Relaxed surfaces of RbCsIn11Ni9 (P-3m1)

Miller indices refer to the conventional cell with roughly a = 5.2 Å, c = 39.3 Å. A slab's termination, or an adsorbate's site, needn't be the most stable one. Unless it was free, the lattice is the bulk crystal's, which may come from another functional.

A (10-13) slab (10 Cs, 110 In, 90 Ni and 10 Rb atoms), relaxed in r2SCAN+rVV10:
220
Lattice="5.2039 0 0 2.602 41.4921 0 0 0 39.6501" pbc="T T F"
In 5.204 22.333 8.278
In 2.602 0.676 9.063
In 2.602 21.678 9.417
In 5.204 7.223 9.556
Rb 2.601 35.607 9.644
Ni 2.602 7.094 9.715
In 5.204 26.187 9.745
Cs 5.204 18.866 9.814
Ni 3.923 23.948 9.754
Ni 6.485 23.948 9.754
In 5.204 0.093 10.131
In 2.602 4.607 10.144
In 2.602 32.298 10.301
Ni 1.299 2.413 10.395
Ni 3.904 2.413 10.395
Ni 5.204 32.601 10.497
Cs 5.205 14.456 10.668
In 5.204 10.932 10.885
In 5.204 30.117 10.902
Rb 5.203 38.858 10.936
In 2.602 25.73 11.02
Ni 2.602 11.265 11.101
Ni 3.953 27.908 11.219
Ni 6.455 27.908 11.219
In 5.204 4.257 11.645
In 2.602 8.808 11.566
Ni 1.324 6.478 11.683
Ni 3.88 6.478 11.683
Ni 2.602 23.165 11.698
In 5.204 23.055 11.777
In 5.204 34.443 12.241
In 2.602 20.569 12.257
In 2.602 1.635 12.442
Ni 5.204 1.73 12.365
In 2.602 29.709 12.493
Ni 3.94 31.943 12.498
Ni 6.467 31.943 12.498
In 2.602 12.922 13.001
In 2.602 40.667 12.972
In 5.204 8.259 13.097
Ni 1.309 10.532 13.12
Ni 3.895 10.532 13.12
Ni 2.602 27.168 13.2
In 5.204 27.14 13.3
In 5.204 20.032 13.703
In 2.602 5.736 13.814
Ni 5.204 5.751 13.796
Ni 3.875 22.326 13.832
Ni 6.532 22.326 13.832
In 2.601 33.771 13.761
In 2.602 24.615 13.87
Cs 2.602 17.143 14.115
In 5.204 12.413 14.418
In 5.204 40.157 14.413
Ni 1.274 0.951 14.507
Ni 3.929 0.951 14.507
In 5.204 3.231 14.504
Ni 2.602 31.212 14.615
In 5.204 31.221 14.642
Rb 2.602 37.51 14.657
Ni 5.204 9.813 15.21
In 2.602 9.855 15.265
In 5.204 24.073 15.273
Ni 3.888 26.366 15.339
Ni 6.52 26.366 15.339
In 2.602 28.673 15.338
In 2.602 2.713 15.912
Ni 1.303 5.007 15.923
Ni 3.901 5.007 15.923
In 5.204 7.292 15.94
In 2.602 21.456 15.922
Ni 5.204 21.527 15.919
Rb 5.203 35.202 15.909
In 5.204 18.949 16.531
In 5.204 0.109 16.59
Ni 2.602 0.177 16.593
Cs 2.602 14.086 16.563
In 5.204 28.153 16.747
Ni 3.903 30.44 16.744
Ni 6.504 30.439 16.744
In 2.602 32.768 16.735
In 5.204 39.073 17.177
In 5.204 11.402 17.305
In 2.602 6.797 17.357
Ni 1.292 9.068 17.363
Ni 3.912 9.068 17.363
In 2.602 25.574 17.434
Ni 5.204 25.585 17.421
Ni 2.602 4.244 18.033
In 5.204 4.245 18.031
In 2.602 18.425 17.964
Ni 3.908 20.737 18.041
Ni 6.499 20.737 18.041
In 5.204 23.02 18.075
In 5.204 32.228 18.192
In 2.602 38.563 18.568
In 2.602 1.683 18.722
Cs 5.205 15.767 18.73
Ni 3.915 40.876 18.689
Ni 6.493 40.876 18.689
In 2.602 10.868 18.783
In 2.602 29.712 18.868
Ni 5.204 29.666 18.875
Rb 5.204 36.09 19.351
Ni 2.602 8.311 19.5
In 5.204 8.361 19.508
In 2.602 22.507 19.474
Ni 3.908 24.803 19.518
Ni 6.5 24.803 19.518
In 5.204 27.112 19.555
In 5.204 1.163 20.095
Ni 1.296 3.472 20.132
Ni 3.908 3.472 20.132
In 5.204 19.915 20.142
Ni 2.602 19.965 20.15
In 2.602 5.768 20.176
Rb 2.602 33.678 20.299
Ni 2.602 40.101 20.775
In 5.204 40.056 20.782
Cs 5.203 12.509 20.921
In 2.602 17.407 20.867
In 2.602 26.592 20.928
Ni 3.891 28.891 20.961
Ni 6.517 28.891 20.961
In 5.204 31.204 21.082
In 2.602 37.54 21.458
In 5.204 5.255 21.575
Ni 1.295 7.538 21.609
Ni 3.908 7.538 21.609
Ni 2.602 24.031 21.617
In 5.204 24.031 21.619
In 2.602 9.851 21.686
In 2.602 2.702 22.216
Ni 5.204 2.69 22.229
In 5.204 16.874 22.345
Ni 1.292 19.207 22.287
Ni 3.912 19.207 22.288
In 2.602 21.479 22.293
In 2.602 30.694 22.473
In 5.204 0.122 22.903
In 5.204 36.999 22.915
Ni 3.903 39.328 22.906
Ni 6.506 39.328 22.906
In 5.204 9.326 23.119
Cs 2.602 14.19 23.087
Ni 2.602 28.098 23.057
In 5.204 28.166 23.06
Ni 5.204 6.749 23.731
In 2.602 6.82 23.728
In 5.204 20.984 23.71
Ni 3.901 23.268 23.727
Ni 6.507 23.268 23.727
In 2.602 25.563 23.738
Rb 2.603 34.566 23.741
Ni 1.316 1.909 24.311
Ni 3.888 1.909 24.311
In 5.204 41.095 24.312
In 5.204 4.203 24.377
In 2.602 18.42 24.385
Ni 5.204 18.463 24.44
Rb 5.204 32.258 24.994
In 2.602 38.546 25.008
Ni 5.204 38.556 25.035
In 5.204 25.045 25.146
Ni 3.929 27.324 25.143
Ni 6.479 27.324 25.143
In 5.204 15.863 25.232
In 2.602 29.61 25.237
Cs 2.602 11.132 25.535
In 2.602 3.66 25.78
Ni 1.329 5.949 25.818
Ni 3.876 5.949 25.818
In 2.602 22.539 25.836
In 5.204 8.243 25.948
Ni 5.204 22.524 25.854
In 5.205 35.997 25.889
In 5.204 1.136 26.35
Ni 2.602 1.108 26.45
Ni 1.309 17.743 26.53
Ni 3.895 17.743 26.53
In 2.601 15.353 26.649
In 5.204 20.016 26.553
In 5.204 29.1 26.678
In 2.602 26.64 27.208
Ni 3.866 37.825 27.152
Ni 6.543 37.825 27.152
In 5.204 40.058 27.157
Ni 5.204 26.545 27.285
In 2.602 7.707 27.393
In 2.602 35.324 27.409
In 5.204 5.221 27.873
Ni 2.602 5.11 27.952
Ni 3.88 21.797 27.967
Ni 6.528 21.797 27.967
In 5.204 24.018 28.005
In 2.602 19.468 28.084
Ni 1.251 0.367 28.431
Ni 3.953 0.367 28.432
Ni 2.602 17.01 28.549
In 2.602 2.546 28.63
Rb 2.603 30.909 28.714
In 2.602 39.651 28.748
In 5.204 17.343 28.765
Cs 5.203 13.819 28.982
Ni 2.602 37.166 29.153
Ni 3.904 25.862 29.255
Ni 6.504 25.862 29.255
In 5.204 37.469 29.349
In 2.602 23.669 29.506
In 5.204 28.183 29.519
Cs 5.204 9.41 29.836
In 5.204 2.089 29.905
Ni 1.281 4.328 29.896
Ni 3.923 4.328 29.896
Ni 2.602 21.182 29.935
Rb 5.205 34.161 30.006
In 5.204 21.053 30.094
In 2.602 6.597 30.233
In 2.602 27.6 30.587
In 5.204 5.942 31.372

A (10-11) slab (6 Cs, 66 In, 54 Ni and 6 Rb atoms), relaxed in r2SCAN+rVV10 with the first 48 atoms held:
132
Lattice="5.2039 0 0 2.602 39.4856 0 0 0 29.53" pbc="T T F"
In 2.602 4.036 12.382
Ni 5.204 4.074 12.385
Ni 5.204 32.839 12.667
In 2.602 32.877 12.671
In 2.602 8.345 12.877
Ni 5.204 8.345 12.877
In 5.204 21.955 12.928
Rb 2.602 37.099 13.156
Ni 5.204 12.615 13.367
In 2.602 12.665 13.373
In 5.204 26.256 13.422
In 5.204 1.731 13.629
Cs 2.602 17.086 13.881
Ni 3.903 24.042 13.924
Ni 6.505 24.042 13.924
In 5.204 30.538 13.914
In 5.204 6.032 14.123
In 2.602 21.781 14.42
Ni 3.903 28.312 14.415
Ni 6.505 28.312 14.415
In 5.204 34.846 14.409
Ni 1.302 3.817 14.625
Ni 3.902 3.817 14.625
In 5.204 10.315 14.615
In 2.602 26.085 14.915
Ni 3.904 32.582 14.905
Ni 6.504 32.582 14.905
In 2.602 1.553 15.121
Ni 1.301 8.088 15.115
Ni 3.903 8.088 15.115
In 5.204 14.618 15.11
In 2.602 30.368 15.407
In 2.602 5.861 15.616
Ni 1.301 12.358 15.606
Ni 3.903 12.358 15.606
Cs 5.204 19.313 15.649
In 2.602 34.668 15.901
In 2.602 10.143 16.108
In 5.204 23.734 16.157
Ni 2.602 23.785 16.163
Rb 2.602 38.786 16.374
In 2.602 14.445 16.602
Ni 2.602 28.055 16.653
In 5.204 28.054 16.653
In 5.204 3.522 16.859
Ni 2.602 3.56 16.863
Ni 2.602 32.325 17.145
In 5.204 32.363 17.148
Rb 5.204 37.104 7.819
Cs 5.204 16.507 8.019
In 5.204 33.356 8.208
In 5.204 8.852 8.406
Ni 2.602 33.391 8.404
Ni 2.602 8.778 8.597
In 2.602 22.677 8.579
In 5.204 12.965 8.893
In 2.602 26.811 9.047
Ni 2.602 13.213 9.056
In 2.602 2.432 9.222
In 2.602 31 9.298
In 2.602 6.445 9.549
Ni 3.89 24.626 9.581
Ni 6.518 24.626 9.581
In 5.204 22.319 9.875
In 2.602 35.436 9.899
In 2.602 10.88 9.986
Ni 3.852 28.864 10.05
Ni 6.556 28.864 10.05
Ni 1.285 4.357 10.253
Ni 3.919 4.357 10.253
In 5.204 26.683 10.373
Ni 3.894 33.096 10.449
Ni 6.514 33.096 10.449
In 5.204 2.056 10.548
Ni 1.322 8.611 10.648
Ni 3.882 8.611 10.648
In 2.602 15.22 10.577
Cs 2.602 19.598 10.906
In 5.204 30.903 10.889
In 5.204 6.419 11.109
Ni 1.304 12.887 11.158
Ni 3.9 12.887 11.158
In 5.204 35.193 11.381
In 5.204 10.658 11.623
Rb 5.204 39.163 11.608
In 2.602 24.247 11.747
Ni 5.204 24.337 11.662
In 5.204 14.996 12.077
In 2.602 28.595 12.245
Ni 5.204 28.589 12.164
In 5.204 7.804 17.285
Ni 2.602 7.811 17.366
In 2.602 21.404 17.453
In 5.204 12.152 17.783
Ni 2.602 12.062 17.868
In 2.602 25.741 17.907
Rb 5.204 36.722 17.922
In 2.602 1.206 18.149
Ni 3.906 23.512 18.372
Ni 6.502 23.512 18.372
In 2.602 29.981 18.421
In 2.602 5.496 18.641
Cs 5.204 16.801 18.624
Ni 3.924 27.789 18.882
Ni 6.484 27.789 18.882
In 5.204 21.179 18.953
In 2.602 34.343 18.982
Ni 1.292 3.304 19.081
Ni 3.912 3.304 19.081
In 2.602 9.716 19.156
Ni 3.887 32.042 19.277
Ni 6.521 32.042 19.277
Ni 1.25 7.535 19.48
Ni 3.954 7.535 19.48
In 5.204 25.52 19.544
In 5.204 0.963 19.631
In 2.602 14.08 19.655
Ni 1.288 11.774 19.949
Ni 3.916 11.774 19.949
In 5.204 29.954 19.981
In 5.204 5.4 20.232
In 5.204 33.967 20.308
In 5.204 9.589 20.483
Ni 5.204 23.186 20.474
In 2.602 23.435 20.637
Ni 5.204 27.621 20.933
In 5.204 13.723 20.951
Ni 5.204 3.008 21.126
In 2.602 27.547 21.124
In 2.602 3.043 21.322
Cs 2.602 19.892 21.511
Rb 5.204 38.781 21.711

A (01-13) slab (6 Cs, 66 In, 54 Ni and 6 Rb atoms), relaxed in r2SCAN+rVV10 with the first 56 atoms held:
132
Lattice="5.2039 0 0 -2.602 41.4921 0 0 0 31.3921" pbc="T T F"
In 0 28.982 13.146
Ni 2.602 28.982 13.145
Ni 1.302 3.306 13.256
Ni 3.902 3.306 13.256
In 2.602 5.578 13.267
In 2.602 14.727 13.292
In 2.602 22.36 13.839
In 2.602 31.509 13.864
Ni -1.302 33.78 13.875
Ni 1.302 33.78 13.875
In 0 36.092 13.873
In 0 8.105 13.986
Ni 2.602 8.105 13.986
Ni 2.602 24.919 14.546
In 0 24.871 14.563
Rb 2.602 38.568 14.609
In 2.602 1.478 14.681
In 2.602 10.632 14.704
Ni 1.301 12.902 14.715
Ni 3.903 12.902 14.715
In 0 15.215 14.713
In 2.602 27.434 15.268
Ni -1.301 29.716 15.276
Ni 1.301 29.716 15.276
In 0 31.999 15.284
In 0 4.004 15.399
Ni 2.602 4.04 15.386
Cs 2.602 17.891 15.379
Cs 0 20.664 16.013
Ni 0 34.515 16.007
In 2.602 34.551 15.993
In 2.602 6.556 16.108
Ni 1.301 8.839 16.116
Ni 3.903 8.839 16.116
In 0 11.121 16.124
In 2.602 23.34 16.679
Ni -1.301 25.653 16.677
Ni 1.301 25.653 16.677
In 0 27.923 16.689
In 0 37.077 16.712
Ni 0 13.636 16.846
In 2.602 13.685 16.829
Rb 2.602 41.479 16.783
Ni 0 30.451 17.406
In 2.602 30.451 17.407
In 2.602 2.463 17.519
Ni 1.3 4.775 17.517
Ni 3.904 4.775 17.517
In 0 7.046 17.528
In 0 16.195 17.553
In 0 23.828 18.1
In 0 32.977 18.125
Ni -1.3 35.249 18.136
Ni 1.3 35.249 18.136
Ni 0 9.573 18.247
In 2.602 9.573 18.246
In 0 33.845 8.296
In 0 13.194 9.296
In 2.602 34.495 9.474
In 2.602 6.66 9.727
In 0 29.979 9.683
Ni -1.28 32.222 9.758
Ni 1.28 32.222 9.758
Ni 0 6.781 9.894
Cs 2.602 20.273 9.952
Rb 0 37.04 10.044
In 2.602 23.788 10.227
In 0 9.267 10.327
In 2.602 13.801 10.423
Ni 0 23.509 10.466
Ni 1.31 11.456 10.608
Ni 3.894 11.456 10.608
In 0 26.003 10.848
In 2.602 2.805 11.043
In 2.602 30.417 10.978
Cs 0 16.693 11.127
Ni -1.27 28.218 11.103
Ni 1.27 28.218 11.103
Ni 0 2.532 11.292
Rb 0 40.841 11.37
In 0 5.015 11.692
Ni 2.602 32.976 11.72
In 2.602 9.601 11.845
In 0 33.07 11.798
Ni 1.278 7.368 11.865
Ni 3.926 7.368 11.865
In 0 21.774 12.337
Ni -1.289 24.171 12.442
Ni 1.289 24.171 12.442
In 2.602 26.429 12.416
In 2.602 35.557 12.361
Ni 2.602 12.147 12.59
In 0 12.242 12.639
In 0 0.948 13.278
In 2.602 37.607 18.115
In 2.602 26.314 18.753
Ni 0 26.408 18.802
In 0 2.998 19.031
In 0 12.126 18.976
Ni 1.313 14.384 18.95
Ni 3.891 14.384 18.95
In 2.602 16.781 19.055
In 0 28.954 19.547
Ni -1.324 31.187 19.527
Ni 1.324 31.187 19.527
In 2.602 5.485 19.594
Ni 0 5.579 19.673
In 2.602 33.54 19.701
Rb 0 39.206 20.022
Ni 2.602 36.023 20.1
Ni 1.332 10.337 20.289
Ni 3.872 10.337 20.289
Cs 2.602 21.862 20.265
In 0 35.75 20.349
In 0 8.138 20.414
In 2.602 12.552 20.544
Ni -1.292 27.099 20.784
Ni 1.292 27.099 20.784
Ni 2.602 15.046 20.926
In 0 24.754 20.969
In 2.602 29.289 21.065
In 0 14.767 21.165
Rb 2.602 1.515 21.348
Cs 0 18.282 21.44
Ni 2.602 31.774 21.498
Ni 1.322 6.333 21.634
Ni 3.882 6.333 21.634
In 2.602 8.576 21.709
In 0 31.895 21.665
In 0 4.06 21.918
In 2.602 25.361 22.096
In 2.602 4.71 23.096

A (01-13) slab (10 Cs, 110 In, 90 Ni and 10 Rb atoms), relaxed in r2SCAN+rVV10 with the first 58 atoms held:
220
Lattice="5.2039 0 0 -2.602 41.4921 0 0 0 39.9137" pbc="T T F"
Ni 0 30.451 17.406
In 2.602 30.451 17.407
In 2.602 2.463 17.519
Ni 1.3 4.775 17.517
Ni 3.904 4.775 17.517
In 0 7.046 17.528
In 0 16.195 17.553
In 0 23.828 18.1
In 0 32.977 18.125
Ni -1.3 35.249 18.136
Ni 1.3 35.249 18.136
In 2.602 37.561 18.134
Ni 0 9.573 18.247
In 2.602 9.573 18.246
In 2.602 26.339 18.824
Ni 0 26.387 18.807
In 0 2.946 18.941
Rb 0 40.036 18.87
In 0 12.1 18.964
Ni 1.301 14.371 18.976
Ni 3.903 14.371 18.976
In 2.602 16.683 18.974
In 0 28.903 19.529
Ni -1.301 31.185 19.537
Ni 1.301 31.185 19.537
In 2.602 33.468 19.545
Ni 0 5.509 19.646
Cs 0 19.36 19.64
In 2.602 5.473 19.66
Cs 2.602 22.132 20.274
In 0 36.019 20.254
Ni 2.602 35.983 20.267
In 0 8.024 20.369
Ni 1.301 10.307 20.377
Ni 3.903 10.307 20.377
In 2.602 12.589 20.385
In 0 24.809 20.94
Ni -1.301 27.122 20.937
Ni 1.301 27.122 20.937
In 2.602 29.392 20.949
Rb 2.602 1.456 21.044
In 2.602 38.546 20.972
Ni 2.602 15.105 21.107
In 0 15.153 21.09
In 0 31.919 21.667
Ni 2.602 31.919 21.667
In 0 3.931 21.78
Ni 1.302 6.243 21.778
Ni 3.902 6.243 21.778
In 2.602 8.515 21.789
In 2.602 17.664 21.814
In 2.602 25.297 22.361
In 2.602 34.446 22.385
Ni -1.302 36.717 22.397
Ni 1.302 36.717 22.397
In 0 39.029 22.395
In 0 11.042 22.507
Ni 2.602 11.042 22.507
In 0 33.782 8.306
In 0 13.193 9.295
In 2.602 34.426 9.451
In 2.602 6.655 9.747
In 0 29.92 9.735
Cs 2.602 20.268 9.764
Ni -1.278 32.162 9.777
Ni 1.278 32.162 9.777
Ni 0 6.783 9.911
Rb 0 37.005 9.993
In 2.602 23.759 10.236
In 0 9.269 10.353
In 2.602 13.779 10.38
Ni 0 23.474 10.459
Ni 1.299 11.461 10.634
Ni 3.905 11.461 10.634
In 0 25.964 10.87
In 2.602 30.363 11.008
In 2.602 2.914 11.056
Cs 0 16.676 11.061
Rb 0 40.995 11.141
Ni -1.254 28.176 11.177
Ni 1.254 28.176 11.177
Ni 0 2.571 11.296
In 0 5.037 11.731
Ni 2.602 32.928 11.725
In 0 33.025 11.817
Ni 1.276 7.384 11.879
Ni 3.928 7.384 11.879
In 2.602 9.61 11.86
In 0 21.679 12.266
In 2.602 35.515 12.316
Ni -1.276 24.118 12.448
Ni 1.276 24.118 12.448
In 2.602 26.363 12.436
Ni 2.602 12.143 12.601
In 0 12.252 12.679
In 0 0.961 13.247
In 2.602 14.702 13.231
Ni 2.602 28.905 13.167
Ni 1.305 3.321 13.293
Ni 3.899 3.321 13.293
In 2.602 5.598 13.275
In 0 28.933 13.26
In 2.602 22.27 13.732
In 0 36.035 13.794
In 2.602 31.456 13.869
Ni -1.33 33.748 13.877
Ni 1.33 33.748 13.877
In 0 8.125 14.01
Ni 2.602 8.106 13.994
Rb 2.602 38.656 14.324
In 2.602 1.439 14.645
In 0 24.828 14.589
Ni 2.602 24.851 14.554
In 2.602 10.63 14.722
In 0 15.2 14.702
Ni 1.327 12.912 14.752
Ni 3.877 12.912 14.752
Cs 2.602 17.967 15.048
In 2.602 27.387 15.285
Ni -1.313 29.691 15.307
Ni 1.313 29.691 15.307
In 0 31.985 15.287
In 0 4.004 15.42
Ni 2.602 4.038 15.385
Cs 0 20.644 15.966
Ni 0 34.51 15.99
In 2.602 34.564 15.997
In 2.602 6.555 16.119
Ni 1.302 8.841 16.122
Ni 3.902 8.841 16.122
In 0 11.127 16.133
In 2.602 23.289 16.665
Ni -1.306 25.621 16.685
Ni 1.306 25.621 16.685
In 0 27.899 16.698
In 0 37.066 16.66
Rb 2.602 41.427 16.755
Ni 0 13.642 16.855
In 2.602 13.71 16.851
In 0 27.783 23.062
Ni 2.602 27.851 23.058
Rb 0 0.065 23.159
In 2.602 13.593 23.215
Ni 1.296 15.871 23.228
Ni 3.908 15.871 23.228
In 0 18.203 23.249
In 2.602 4.426 23.254
In 2.602 30.366 23.78
Ni -1.3 32.652 23.791
Ni 1.3 32.652 23.791
In 0 34.937 23.794
In 0 6.928 23.917
Ni 2.602 6.982 23.923
Cs 2.602 20.848 23.948
Ni 0 37.454 24.529
In 2.602 37.488 24.494
In 2.602 9.507 24.627
Ni 1.289 11.801 24.607
Ni 3.915 11.801 24.607
In 0 14.105 24.628
Cs 0 23.525 24.866
In 2.602 26.292 25.212
Ni -1.275 28.58 25.162
Ni 1.275 28.58 25.162
In 0 30.862 25.192
In 2.602 16.664 25.325
In 0 40.053 25.268
Ni 0 16.641 25.36
Rb 0 2.836 25.59
Ni 0 33.386 25.92
In 2.602 33.368 25.904
Ni 1.272 7.744 26.036
Ni 3.932 7.744 26.036
In 0 10.036 26.045
In 2.602 5.458 26.12
In 0 19.222 26.181
In 0 35.894 26.639
Ni -1.297 38.171 26.62
Ni 1.297 38.171 26.62
Ni 0 12.587 26.747
In 2.602 12.559 26.654
In 0 26.79 26.683
In 2.602 40.531 26.666
In 2.602 29.24 27.234
Ni 0 29.349 27.313
In 0 15.129 27.478
Ni 1.326 17.375 27.465
Ni 3.878 17.375 27.465
In 0 5.977 27.598
In 2.602 19.813 27.647
Ni -1.326 34.108 28.035
Ni 1.326 34.108 28.035
In 2.602 8.467 28.097
In 0 31.883 28.053
Ni 0 8.564 28.188
In 2.602 36.455 28.182
Ni 2.602 38.921 28.618
Ni 1.348 13.317 28.736
Ni 3.856 13.317 28.736
Rb 2.602 0.497 28.773
In 0 11.13 28.906
Cs 2.602 24.816 28.852
In 0 38.578 28.858
In 2.602 15.529 29.044
Ni -1.303 30.031 29.28
Ni 1.303 30.031 29.28
Ni 2.602 18.018 29.454
In 0 27.713 29.534
In 2.602 32.223 29.56
In 0 17.733 29.678
Rb 2.602 4.487 29.921
Ni 2.602 34.709 30.002
Ni 1.324 9.331 30.137
Ni 3.88 9.331 30.137
Cs 0 21.224 30.15
In 2.602 11.572 30.178
In 0 34.837 30.167
In 0 7.066 30.462
In 2.602 28.299 30.619
In 2.602 7.71 31.608

A (10-10) slab (6 Cs, 66 In, 54 Ni and 6 Rb atoms), relaxed in r2SCAN+rVV10:
132
Lattice="5.2039 0 0 0 39.2275 0 0 0 28.3986" pbc="T T F"
Cs 0 22.022 7.213
Rb 0 37.22 7.37
In 0 3.34 8.038
In 0 15.899 8.042
In 0 7.49 8.071
In 0 11.761 8.075
In 0 25.484 8.428
In 0 29.607 8.406
In 0 33.801 8.436
Ni 2.602 25.225 8.571
Ni 2.602 29.606 8.559
Ni 2.602 34.018 8.581
Ni 1.284 5.383 8.849
Ni 3.92 5.383 8.849
Ni 1.244 9.626 8.86
Ni 3.959 9.626 8.86
Ni 1.285 13.864 8.86
Ni 3.919 13.864 8.86
In 2.602 3.137 9.34
In 2.602 16.118 9.341
In 2.602 7.512 9.426
In 2.602 11.739 9.433
In 2.602 23.053 9.846
In 2.602 27.427 9.786
In 2.602 31.794 9.765
In 2.602 36.179 9.863
Cs 0 18.757 10.579
Rb 0 0.756 10.656
Ni 1.3 25.285 10.69
Ni 3.904 25.285 10.69
Ni 1.315 29.608 10.669
Ni 3.889 29.608 10.669
Ni 1.302 33.921 10.7
Ni 3.901 33.921 10.7
Ni 2.602 5.339 10.951
Ni 2.602 9.627 10.99
Ni 2.602 13.92 10.956
In 0 5.263 11.05
In 0 9.628 11.078
In 0 14.01 11.06
In 0 23.081 11.365
In 0 27.444 11.417
In 0 31.762 11.415
In 0 36.116 11.389
In 2.602 3.081 12.386
In 2.602 16.191 12.379
In 2.602 7.461 12.494
In 2.602 11.799 12.499
Cs 2.602 20.793 12.81
Rb 2.602 38.221 12.834
In 2.602 25.204 12.915
Ni 0 25.263 12.916
Ni 0 29.601 12.902
In 2.602 29.602 12.904
Ni 0 33.93 12.925
In 2.602 33.978 12.925
Ni 1.324 5.292 13.231
Ni 3.88 5.292 13.231
Ni 1.328 13.973 13.238
Ni 3.876 13.973 13.238
Ni 1.312 9.63 13.26
Ni 3.892 9.63 13.26
In 0 3.096 13.944
In 0 7.451 13.989
In 0 11.812 13.992
In 0 16.161 13.952
In 0 23.066 14.447
In 0 27.415 14.407
In 0 31.777 14.41
In 0 36.132 14.455
Ni 1.312 29.597 15.139
Ni 3.892 29.597 15.139
Ni 1.328 25.254 15.161
Ni 3.876 25.254 15.161
Ni 1.324 33.936 15.168
Ni 3.88 33.936 15.168
In 2.602 5.249 15.474
Ni 0 5.297 15.474
Ni 0 9.627 15.497
In 2.602 9.625 15.495
Ni 0 13.965 15.483
In 2.602 14.023 15.483
Rb 2.602 1.007 15.564
Cs 2.602 18.435 15.588
In 2.602 27.428 15.9
In 2.602 31.766 15.905
In 2.602 23.037 16.02
In 2.602 36.147 16.013
In 0 3.112 17.009
In 0 7.465 16.984
In 0 11.783 16.982
In 0 16.146 17.033
In 0 25.218 17.339
In 0 29.6 17.321
In 0 33.965 17.348
Ni 2.602 25.307 17.442
Ni 2.602 29.6 17.409
Ni 2.602 33.889 17.448
Ni 1.302 5.307 17.699
Ni 3.901 5.307 17.699
Ni 1.315 9.619 17.73
Ni 3.889 9.619 17.73
Ni 1.3 13.943 17.709
Ni 3.904 13.943 17.709
Rb 0 38.472 17.742
Cs 0 20.47 17.819
In 2.602 3.048 18.535
In 2.602 7.433 18.633
In 2.602 11.801 18.612
In 2.602 16.175 18.553
In 2.602 27.489 18.966
In 2.602 31.716 18.972
In 2.602 23.11 19.057
In 2.602 36.091 19.059
Ni 1.285 25.363 19.539
Ni 3.919 25.363 19.539
Ni 1.244 29.602 19.539
Ni 3.959 29.602 19.539
Ni 1.284 33.844 19.55
Ni 3.92 33.844 19.55
Ni 2.602 5.21 19.818
Ni 2.602 9.622 19.839
Ni 2.602 14.002 19.828
In 0 5.427 19.962
In 0 9.621 19.993
In 0 13.744 19.97
In 0 27.466 20.324
In 0 31.738 20.328
In 0 23.329 20.357
In 0 35.887 20.361
Rb 0 2.008 21.029
Cs 0 17.206 21.185

A (01-11) slab (6 Cs, 66 In, 54 Ni and 6 Rb atoms), relaxed in r2SCAN+rVV10 with the first 48 atoms held:
132
Lattice="5.2039 0 0 -2.602 39.4856 0 0 0 30.0646" pbc="T T F"
In 0 10.231 12.707
Ni 2.602 10.231 12.708
In 0 36.904 12.667
Cs 2.602 21.542 12.92
In 0 5.922 13.202
Ni 2.602 5.96 13.197
In 0 32.595 13.162
In 2.602 16.847 13.459
Rb 0 1.701 13.687
In 0 28.314 13.654
Ni -1.3 34.811 13.663
Ni 1.3 34.811 13.663
In 2.602 12.544 13.954
In 0 24.012 14.148
Ni -1.301 30.541 14.155
Ni 1.301 30.541 14.155
In 2.602 37.069 14.16
In 2.602 8.261 14.446
Ni 1.301 14.758 14.455
Ni 3.903 14.758 14.455
Ni -1.301 26.271 14.645
Ni 1.301 26.271 14.645
In 2.602 32.768 14.655
In 2.602 3.96 14.94
Ni 1.301 10.488 14.946
Ni 3.903 10.488 14.946
In 0 17.017 14.952
In 2.602 28.485 15.147
Ni 1.3 6.218 15.437
Ni 3.904 6.218 15.437
In 0 12.715 15.446
Rb 0 39.328 15.413
In 2.602 24.182 15.641
In 0 8.433 15.938
In 0 35.106 15.898
Ni 2.602 35.068 15.903
Cs 2.602 19.486 16.18
In 0 4.125 16.433
In 0 30.798 16.393
Ni 2.602 30.798 16.393
Ni 0 15.015 16.694
In 2.602 15.066 16.688
In 0 26.477 16.889
Ni 2.602 26.528 16.883
In 2.602 37.418 17.145
Ni 0 10.745 17.185
In 2.602 10.745 17.185
Cs 0 22.057 17.397
Rb 2.602 2.019 8.005
In 2.602 9.759 8.241
In 2.602 36.223 8.318
Ni 0 9.838 8.437
In 2.602 5.548 8.726
In 2.602 32.078 8.774
Ni 0 5.367 8.881
Cs 0 20.133 9.201
In 0 16.249 9.266
In 2.602 27.826 9.25
Ni -1.315 34.265 9.314
Ni 1.315 34.265 9.314
In 0 12.18 9.402
In 0 36.561 9.598
In 2.602 23.669 9.693
In 0 7.706 9.791
Ni -1.352 30.037 9.783
Ni 1.352 30.037 9.783
Ni 1.32 14.263 10.139
Ni 3.884 14.263 10.139
In 0 32.21 10.115
Ni -1.328 25.813 10.275
Ni 1.328 25.813 10.275
In 0 3.374 10.4
Ni 1.276 9.979 10.48
Ni 3.928 9.979 10.48
In 2.602 16.644 10.487
In 0 27.994 10.593
Rb 2.602 38.997 10.773
In 2.602 12.168 10.943
Ni 1.299 5.707 10.987
Ni 3.905 5.707 10.987
In 0 23.681 11.068
In 2.602 7.929 11.447
Ni 0 34.539 11.404
In 2.602 34.605 11.485
In 2.602 3.582 11.906
Ni 0 30.28 11.9
In 2.602 30.29 11.982
Ni 2.602 14.503 12.217
In 0 14.593 12.283
Ni 0 26.028 12.376
In 2.602 25.979 12.473
In 2.602 6.427 17.615
In 2.602 33.106 17.64
Ni 0 6.501 17.699
In 0 17.373 17.973
In 2.602 28.844 18.122
Ni -1.301 35.332 18.111
Ni 1.301 35.332 18.111
Rb 2.602 2.04 18.328
In 0 13.057 18.466
Ni -1.283 31.065 18.62
Ni 1.283 31.065 18.62
In 2.602 24.518 18.66
In 0 37.654 18.687
Ni 1.301 15.257 18.91
Ni 3.902 15.257 18.91
In 0 8.837 18.991
Ni -1.306 26.782 19.094
Ni 1.306 26.782 19.094
Ni 1.336 11.019 19.347
Ni 3.868 11.019 19.347
In 0 33.333 19.276
In 2.602 17.56 19.42
In 0 4.471 19.495
In 0 29.006 19.743
Ni 1.313 6.776 19.785
Ni 3.891 6.776 19.785
In 2.602 13.154 20.061
In 0 24.664 20.143
Ni 0 35.665 20.215
In 2.602 8.961 20.325
In 2.602 35.478 20.375
Ni 0 31.302 20.723
In 2.602 4.822 20.782
In 2.602 31.324 20.869
Ni 2.602 15.536 20.956
Rb 2.602 39.008 21.053
In 0 15.444 21.163
Ni 0 26.963 21.206
In 2.602 27.318 21.303
Cs 0 19.237 21.567
Cs 2.602 24.08 22.852
